Relaxed structures: YPd2Al3

In YPd2Al3, every Al atom was replaced by Zn, In or Tl. Each began in the structure of YPd2Al3, and the atoms and the lattice relaxed within its symmetry.

YPd2Al3 (P6/mmm), relaxed in r2SCAN+D3(BJ) (our DFT code):
{"group": "P6/mmm", "cell": {"a": 5.328, "c": 4.189}, "sites": [["Al", "3g", 0, 0.5, 0.5], ["Pd", "2c", "1/3", "2/3", 0], ["Y", "1a", 0, 0, 0]]}

YPd2Al3 (P6/mmm), relaxed in HSE06 (our DFT code):
{"group": "P6/mmm", "cell": {"a": 5.383, "c": 4.179}, "sites": [["Al", "3g", 0, 0.5, 0.5], ["Pd", "2c", "1/3", "2/3", 0], ["Y", "1a", 0, 0, 0]]}

YPd2Al3 (P6/mmm), relaxed in rev-vdW-DF2 (CP2K):
{"group": "P6/mmm", "cell": {"a": 5.365, "c": 4.224}, "sites": [["Al", "3g", 0, 0.5, 0.5], ["Pd", "2c", "1/3", "2/3", 0], ["Y", "1a", 0, 0, 0]]}

YPd2Zn3 (P6/mmm), relaxed in r2SCAN+D3(BJ) (our DFT code):
{"group": "P6/mmm", "cell": {"a": 5.185, "c": 4.278}, "sites": [["Pd", "2c", "1/3", "2/3", 0], ["Y", "1a", 0, 0, 0], ["Zn", "3g", 0, 0.5, 0.5]]}

YPd2In3 (P6/mmm), unstable to distortion according to a learned potential, relaxed in PBEsol (our DFT code):
{"group": "P6/mmm", "cell": {"a": 5.712, "c": 4.401}, "sites": [["In", "3g", 0, 0.5, 0.5], ["Pd", "2c", "1/3", "2/3", 0], ["Y", "1a", 0, 0, 0]]}

YPd2In3 (P6/mmm), unstable to distortion according to a learned potential, relaxed in r2SCAN+D3(BJ) (our DFT code):
{"group": "P6/mmm", "cell": {"a": 5.721, "c": 4.412}, "sites": [["In", "3g", 0, 0.5, 0.5], ["Pd", "2c", "1/3", "2/3", 0], ["Y", "1a", 0, 0, 0]]}

YPd2In3 (P6/mmm), unstable to distortion according to a learned potential, relaxed in HSE06 (our DFT code):
{"group": "P6/mmm", "cell": {"a": 5.758, "c": 4.437}, "sites": [["In", "3g", 0, 0.5, 0.5], ["Pd", "2c", "1/3", "2/3", 0], ["Y", "1a", 0, 0, 0]]}

YPd2Tl3 (P6/mmm), unstable to distortion according to a learned potential, relaxed in PBEsol (our DFT code):
{"group": "P6/mmm", "cell": {"a": 5.868, "c": 4.46}, "sites": [["Pd", "2c", "1/3", "2/3", 0], ["Tl", "3g", 0, 0.5, 0.5], ["Y", "1a", 0, 0, 0]]}

YPd2Tl3 (P6/mmm), unstable to distortion according to a learned potential, relaxed in r2SCAN+D3(BJ) (our DFT code):
{"group": "P6/mmm", "cell": {"a": 5.88, "c": 4.477}, "sites": [["Pd", "2c", "1/3", "2/3", 0], ["Tl", "3g", 0, 0.5, 0.5], ["Y", "1a", 0, 0, 0]]}

YPd2Tl3 (P6/mmm), unstable to distortion according to a learned potential, relaxed in HSE06 (our DFT code):
{"group": "P6/mmm", "cell": {"a": 5.893, "c": 4.522}, "sites": [["Pd", "2c", "1/3", "2/3", 0], ["Tl", "3g", 0, 0.5, 0.5], ["Y", "1a", 0, 0, 0]]}

YPd2Tl3 (P6/mmm), unstable to distortion according to a learned potential, relaxed in rev-vdW-DF2 (CP2K):
{"group": "P6/mmm", "cell": {"a": 5.968, "c": 4.558}, "sites": [["Pd", "2c", "1/3", "2/3", 0], ["Tl", "3g", 0, 0.5, 0.5], ["Y", "1a", 0, 0, 0]]}

YPd2Zn3 (P6/mmm), held on the lattice of YPd2Al3, relaxed in r2SCAN (our DFT code):
{"group": "P6/mmm", "cell": {"a": 5.362, "c": 4.204}, "sites": [["Pd", "2c", "1/3", "2/3", 0], ["Y", "1a", 0, 0, 0], ["Zn", "3g", 0, 0.5, 0.5]]}

YPd2Zn3 (P6/mmm), held on the lattice of YPd2Al3, relaxed in PBEsol (our DFT code):
{"group": "P6/mmm", "cell": {"a": 5.335, "c": 4.184}, "sites": [["Pd", "2c", "1/3", "2/3", 0], ["Y", "1a", 0, 0, 0], ["Zn", "3g", 0, 0.5, 0.5]]}

YPd2Zn3 (P6/mmm), held on the lattice of YPd2Al3, relaxed in r2SCAN+D3(BJ) (our DFT code):
{"group": "P6/mmm", "cell": {"a": 5.328, "c": 4.189}, "sites": [["Pd", "2c", "1/3", "2/3", 0], ["Y", "1a", 0, 0, 0], ["Zn", "3g", 0, 0.5, 0.5]]}

YPd2Zn3 (P6/mmm), held on the lattice of YPd2Al3, relaxed in HSE06 (our DFT code):
{"group": "P6/mmm", "cell": {"a": 5.383, "c": 4.179}, "sites": [["Pd", "2c", "1/3", "2/3", 0], ["Y", "1a", 0, 0, 0], ["Zn", "3g", 0, 0.5, 0.5]]}
